Relaxed structures: Pm-3m PbTiO3(100) on Cmc21 Bi2SiO5(100)

2 cells of PbTiO3(100) on 1 of Bi2SiO5(100), with [01-1] along [001]; the film is strained by −1.6% and −4.5% in the plane and +2.8% along its normal. The learned potential PET-MAD placed the film on the substrate, for up to three pairs of terminations. DFT then relaxed up to 6 Å on each side of the interface, with the rest of the substrate held and the rest of the film rigid, and the same atoms of each slab alone.

The interface (12 Bi, 60 O, 10 Pb, 6 Si and 10 Ti atoms), relaxed in r2SCAN+rVV10:
98
Lattice="5.3101 0 0 0 5.467 0 0 0 56" pbc="T T F"
O 4.332 0.545 6.965
O 1.677 4.925 6.965
Bi 2.576 0.997 7.953
Bi 5.229 4.471 7.952
O 0.497 0.622 9.389
O 3.154 4.851 9.392
O 4.14 2.574 10.296
O 1.484 2.9 10.296
Si 0.269 1.761 10.507
Si 2.924 3.71 10.508
O 0.339 1.185 12.014
O 2.995 4.289 12.011
Bi 2.676 1.211 13.026
Bi 0.021 4.256 13.026
O 4.106 0.052 14.309
O 1.451 2.681 14.321
O 4.106 2.786 14.321
O 1.451 5.415 14.309
Bi 0.021 1.523 15.604
Bi 2.676 3.944 15.604
O 3.047 1.783 16.709
O 0.392 3.684 16.709
O 1.522 0.13 18.099
Si 2.939 0.979 18.099
Si 0.284 4.488 18.099
O 4.177 5.337 18.099
O 3.047 1.783 19.488
O 0.392 3.684 19.488
Bi 0.021 1.523 20.593
Bi 2.676 3.944 20.593
O 4.106 0.052 21.888
O 1.451 2.681 21.876
O 4.106 2.786 21.876
O 1.451 5.415 21.888
Bi 2.676 1.211 23.171
Bi 0.021 4.256 23.171
O 0.231 1.2 24.036
O 3.054 4.349 24.334
Si 0.279 1.679 25.571
O 1.587 2.663 25.785
Si 2.946 3.588 25.75
O 4.242 2.556 25.955
O 0.443 0.389 26.522
O 2.989 4.509 27.09
Bi 1.483 0.291 28.332
Bi 4.202 3.556 28.859
O 1.151 3.675 28.93
O 4.604 0.233 29.03
O 2.683 1.692 30.725
O 3.161 4.357 30.694
Ti 4.205 0.672 30.893
O 0.027 2.151 30.862
Ti 1.507 3.381 30.922
O 0.45 4.834 31.232
O 4.083 0.573 32.916
Pb 1.583 0.719 32.939
O 1.709 3.24 32.928
Pb 4.238 3.465 32.934
O 0.098 2.096 34.926
O 0.391 4.825 34.914
Ti 4.219 0.64 34.968
O 2.735 1.785 35.038
Ti 1.589 3.364 34.968
O 3.072 4.516 34.986
Pb 1.574 0.596 36.972
O 4.229 0.596 36.972
O 1.574 3.329 36.972
Pb 4.229 3.329 36.972
Ti 4.229 0.596 38.992
O 0.247 1.963 38.992
O 2.902 1.963 38.992
Ti 1.574 3.329 38.992
O 0.247 4.696 38.992
O 2.902 4.696 38.992
Pb 1.574 0.596 41.011
O 4.229 0.596 41.011
O 1.574 3.329 41.011
Pb 4.229 3.329 41.011
Ti 4.229 0.596 43.031
O 0.247 1.963 43.031
O 2.902 1.963 43.031
Ti 1.574 3.329 43.031
O 0.247 4.696 43.031
O 2.902 4.696 43.031
O 4.218 0.526 45.041
Pb 1.597 0.783 45.02
O 1.563 3.259 45.041
Pb 4.252 3.516 45.02
Ti 4.25 0.681 47.117
O 0.284 1.89 47.078
O 2.83 1.868 47.109
Ti 1.594 3.414 47.117
O 0.174 4.602 47.109
O 2.939 4.624 47.078
O 4.189 0.513 49.031
Pb 1.676 0.956 49.04
O 1.534 3.247 49.031
Pb 4.331 3.69 49.04

The strained slab of Pm-3m PbTiO3(100) alone (30 O, 10 Pb and 10 Ti atoms), relaxed in r2SCAN+rVV10:
50
Lattice="5.3101 0 0 0 5.467 0 0 0 32" pbc="T T F"
O 0.291 1.892 6.934
O 2.932 1.977 6.949
O 0.191 4.623 6.938
O 2.859 4.712 6.941
Ti 4.239 0.625 7.1
Ti 1.575 3.36 7.1
Pb 1.59 0.646 8.824
Pb 4.229 3.375 8.823
O 4.226 0.57 8.965
O 1.569 3.304 8.965
Ti 4.23 0.617 11.038
O 2.715 1.762 11.001
O 0.069 2.12 11.006
Ti 1.577 3.35 11.038
O 3.081 4.497 11.002
O 0.417 4.852 11.008
Pb 1.573 0.593 13.004
O 4.229 0.593 13.004
O 1.573 3.326 13.004
Pb 4.229 3.326 13.004
Ti 4.229 0.593 15.024
O 0.246 1.96 15.024
O 2.901 1.96 15.024
Ti 1.573 3.326 15.024
O 0.246 4.693 15.024
O 2.901 4.693 15.024
Pb 1.573 0.593 17.043
O 4.229 0.593 17.043
O 1.573 3.326 17.043
Pb 4.229 3.326 17.043
Ti 4.229 0.593 19.062
O 0.246 1.96 19.062
O 2.901 1.96 19.062
Ti 1.573 3.326 19.062
O 0.246 4.693 19.062
O 2.901 4.693 19.062
O 4.217 0.522 21.073
Pb 1.597 0.78 21.052
O 1.562 3.256 21.073
Pb 4.252 3.513 21.052
Ti 4.249 0.678 23.149
O 0.283 1.887 23.11
O 2.829 1.865 23.141
Ti 1.594 3.411 23.149
O 0.174 4.598 23.141
O 2.938 4.621 23.11
O 4.189 0.51 25.063
Pb 1.675 0.953 25.072
O 1.534 3.244 25.063
Pb 4.33 3.687 25.072

The interface (12 Bi, 60 O, 10 Pb, 6 Si and 10 Ti atoms), relaxed in r2SCAN+rVV10:
98
Lattice="5.3101 0 0 0 5.467 0 0 0 56" pbc="T T F"
O 4.332 0.545 6.534
O 1.677 4.925 6.535
Bi 2.576 0.997 7.523
Bi 5.229 4.471 7.521
O 0.497 0.622 8.959
O 3.154 4.851 8.961
O 4.14 2.574 9.865
O 1.484 2.9 9.865
Si 0.269 1.761 10.077
Si 2.924 3.71 10.077
O 0.339 1.185 11.583
O 2.995 4.289 11.581
Bi 2.676 1.211 12.596
Bi 0.021 4.256 12.596
O 4.106 0.052 13.879
O 1.451 2.681 13.89
O 4.106 2.786 13.89
O 1.451 5.415 13.879
Bi 0.021 1.523 15.173
Bi 2.676 3.944 15.173
O 3.047 1.783 16.279
O 0.392 3.684 16.279
O 1.522 0.13 17.668
Si 2.939 0.979 17.668
Si 0.284 4.488 17.668
O 4.177 5.337 17.668
O 3.047 1.783 19.057
O 0.392 3.684 19.057
Bi 0.021 1.523 20.163
Bi 2.676 3.944 20.163
O 1.451 2.681 21.446
O 4.106 2.786 21.446
O 4.106 0.052 21.458
O 1.451 5.415 21.458
Bi 2.676 1.211 22.74
Bi 0.021 4.256 22.74
O 0.301 1.125 23.728
O 3.01 4.356 23.799
Si 0.242 1.721 25.231
Si 2.9 3.658 25.246
O 4.099 2.513 25.429
O 1.463 2.857 25.383
O 0.465 0.64 26.395
O 3.093 4.658 26.503
Bi 2.376 0.842 27.617
Bi 4.994 4.067 28.318
O 4.174 0.417 28.83
O 1.55 4.861 28.876
O 4.663 3.488 30.39
Pb 4.945 1.246 30.954
Pb 2.43 4.078 31.077
O 2.628 1.004 31.298
Ti 2.462 1.147 33.128
O 4.058 2.216 33.243
O 1.328 2.616 33.182
O 3.638 4.883 33.167
O 0.993 5.287 33.234
Ti 5.13 3.832 33.434
O 2.552 0.979 35.295
Pb 5.093 1.131 35.26
O 5.127 3.807 35.285
Pb 2.476 3.954 35.266
Ti 2.494 1.068 37.328
O 1.167 2.434 37.328
O 3.822 2.434 37.328
Ti 5.149 3.801 37.328
O 1.167 5.168 37.328
O 3.822 5.168 37.328
O 2.494 1.068 39.348
Pb 5.149 1.068 39.348
Pb 2.494 3.801 39.348
O 5.149 3.801 39.348
Ti 2.494 1.068 41.367
O 1.167 2.434 41.367
O 3.822 2.434 41.367
Ti 5.149 3.801 41.367
O 1.167 5.168 41.367
O 3.822 5.168 41.367
O 2.494 1.068 43.387
Pb 5.149 1.068 43.387
Pb 2.494 3.801 43.387
O 5.149 3.801 43.387
Ti 2.493 1.104 45.35
O 1.152 2.396 45.378
O 3.838 2.396 45.381
Ti 5.148 3.837 45.35
O 1.183 5.13 45.381
O 3.808 5.129 45.378
O 2.498 1.024 47.415
O 5.153 3.757 47.415
Pb 5.144 1.172 47.528
Pb 2.489 3.906 47.528
Ti 2.489 1.124 49.28
Ti 5.144 3.857 49.28
O 1.157 2.384 49.449
O 3.845 2.383 49.443
O 1.19 5.116 49.443
O 3.812 5.118 49.449

The strained slab of Pm-3m PbTiO3(100) alone (30 O, 10 Pb and 10 Ti atoms), relaxed in r2SCAN+rVV10:
50
Lattice="5.3101 0 0 0 5.467 0 0 0 32" pbc="T T F"
Pb 5.088 1.347 6.913
Pb 2.543 4.081 6.913
O 2.743 0.979 6.996
O 4.888 3.713 6.997
O 1.458 2.723 8.779
O 0.862 5.456 8.779
Ti 2.509 1.155 8.874
Ti 5.122 3.889 8.874
O 4.154 2.094 8.965
O 3.476 4.827 8.966
O 2.458 1.054 10.929
O 5.173 3.786 10.929
Pb 5.151 1.102 10.988
Pb 2.475 3.835 10.988
Ti 2.487 1.063 12.97
O 1.16 2.43 12.97
O 3.815 2.43 12.97
Ti 5.142 3.796 12.97
O 1.16 5.163 12.97
O 3.815 5.163 12.97
O 2.487 1.063 14.989
Pb 5.142 1.063 14.989
Pb 2.487 3.796 14.989
O 5.142 3.796 14.989
Ti 2.487 1.063 17.009
O 1.16 2.43 17.009
O 3.815 2.43 17.009
Ti 5.142 3.796 17.009
O 1.16 5.163 17.009
O 3.815 5.163 17.009
O 2.487 1.063 19.028
Pb 5.142 1.063 19.028
Pb 2.487 3.796 19.028
O 5.142 3.796 19.028
Ti 2.486 1.099 20.992
O 1.146 2.391 21.019
O 3.832 2.391 21.022
Ti 5.141 3.833 20.992
O 1.177 5.125 21.022
O 3.801 5.124 21.019
O 2.491 1.019 23.057
O 5.146 3.753 23.057
Pb 5.137 1.167 23.169
Pb 2.482 3.901 23.169
Ti 2.482 1.119 24.921
Ti 5.137 3.852 24.921
O 1.15 2.379 25.09
O 3.839 2.378 25.084
O 1.183 5.111 25.084
O 3.805 5.113 25.09
